Relaxed structures: LuCo3CuC

A uniaxial stress strained LuCo3CuC along [0001]. Positive strain is tensile. Indices refer to the conventional cell of the ordered crystal (P6/mmm). The atoms and the rest of the lattice relaxed, so that the only stress is the imposed one.

LuCo3CuC (P6/mmm), -0.8% uniaxial strain along [0001], relaxed in r2SCAN (VASP):
{"group": "P6/mmm", "cell": {"a": 4.955, "c": 6.563}, "sites": [["C", "2d", "1/3", "2/3", 0.5], ["Co", "6i", 0, 0.5, 0.3044], ["Cu", "2c", "1/3", "2/3", 0], ["Lu", "1a", 0, 0, 0], ["Lu", "1b", 0, 0, 0.5]]}

LuCo3CuC (P6/mmm), -0.8% uniaxial strain along [0001], relaxed in PBEsol (VASP):
{"group": "P6/mmm", "cell": {"a": 4.927, "c": 6.538}, "sites": [["C", "2d", "1/3", "2/3", 0.5], ["Co", "6i", 0, 0.5, 0.3042], ["Cu", "2c", "1/3", "2/3", 0], ["Lu", "1a", 0, 0, 0], ["Lu", "1b", 0, 0, 0.5]]}

LuCo3CuC (P6/mmm), +0.8% uniaxial strain along [0001], relaxed in r2SCAN (VASP):
{"group": "P6/mmm", "cell": {"a": 4.935, "c": 6.669}, "sites": [["C", "2d", "1/3", "2/3", 0.5], ["Co", "6i", 0, 0.5, 0.3049], ["Cu", "2c", "1/3", "2/3", 0], ["Lu", "1a", 0, 0, 0], ["Lu", "1b", 0, 0, 0.5]]}

LuCo3CuC (P6/mmm), +0.8% uniaxial strain along [0001], relaxed in PBEsol (VASP):
{"group": "P6/mmm", "cell": {"a": 4.907, "c": 6.643}, "sites": [["C", "2d", "1/3", "2/3", 0.5], ["Co", "6i", 0, 0.5, 0.3047], ["Cu", "2c", "1/3", "2/3", 0], ["Lu", "1a", 0, 0, 0], ["Lu", "1b", 0, 0, 0.5]]}

LuCo3CuC (P6/mmm), +1.6% uniaxial strain along [0001], relaxed in r2SCAN (VASP):
{"group": "P6/mmm", "cell": {"a": 4.925, "c": 6.722}, "sites": [["C", "2d", "1/3", "2/3", 0.5], ["Co", "6i", 0, 0.5, 0.3052], ["Cu", "2c", "1/3", "2/3", 0], ["Lu", "1a", 0, 0, 0], ["Lu", "1b", 0, 0, 0.5]]}

LuCo3CuC (P6/mmm), +1.6% uniaxial strain along [0001], relaxed in PBEsol (VASP):
{"group": "P6/mmm", "cell": {"a": 4.897, "c": 6.696}, "sites": [["C", "2d", "1/3", "2/3", 0.5], ["Co", "6i", 0, 0.5, 0.3049], ["Cu", "2c", "1/3", "2/3", 0], ["Lu", "1a", 0, 0, 0], ["Lu", "1b", 0, 0, 0.5]]}

LuCo3CuC (P6/mmm), +1.6% uniaxial strain along [0001], other dimensions held, relaxed in r2SCAN (VASP):
{"group": "P6/mmm", "cell": {"a": 4.945, "c": 6.722}, "sites": [["C", "2d", "1/3", "2/3", 0.5], ["Co", "6i", 0, 0.5, 0.3057], ["Cu", "2c", "1/3", "2/3", 0], ["Lu", "1a", 0, 0, 0], ["Lu", "1b", 0, 0, 0.5]]}

LuCo3CuC (P6/mmm), +1.6% uniaxial strain along [0001], other dimensions held, relaxed in PBEsol (VASP):
{"group": "P6/mmm", "cell": {"a": 4.917, "c": 6.696}, "sites": [["C", "2d", "1/3", "2/3", 0.5], ["Co", "6i", 0, 0.5, 0.3055], ["Cu", "2c", "1/3", "2/3", 0], ["Lu", "1a", 0, 0, 0], ["Lu", "1b", 0, 0, 0.5]]}
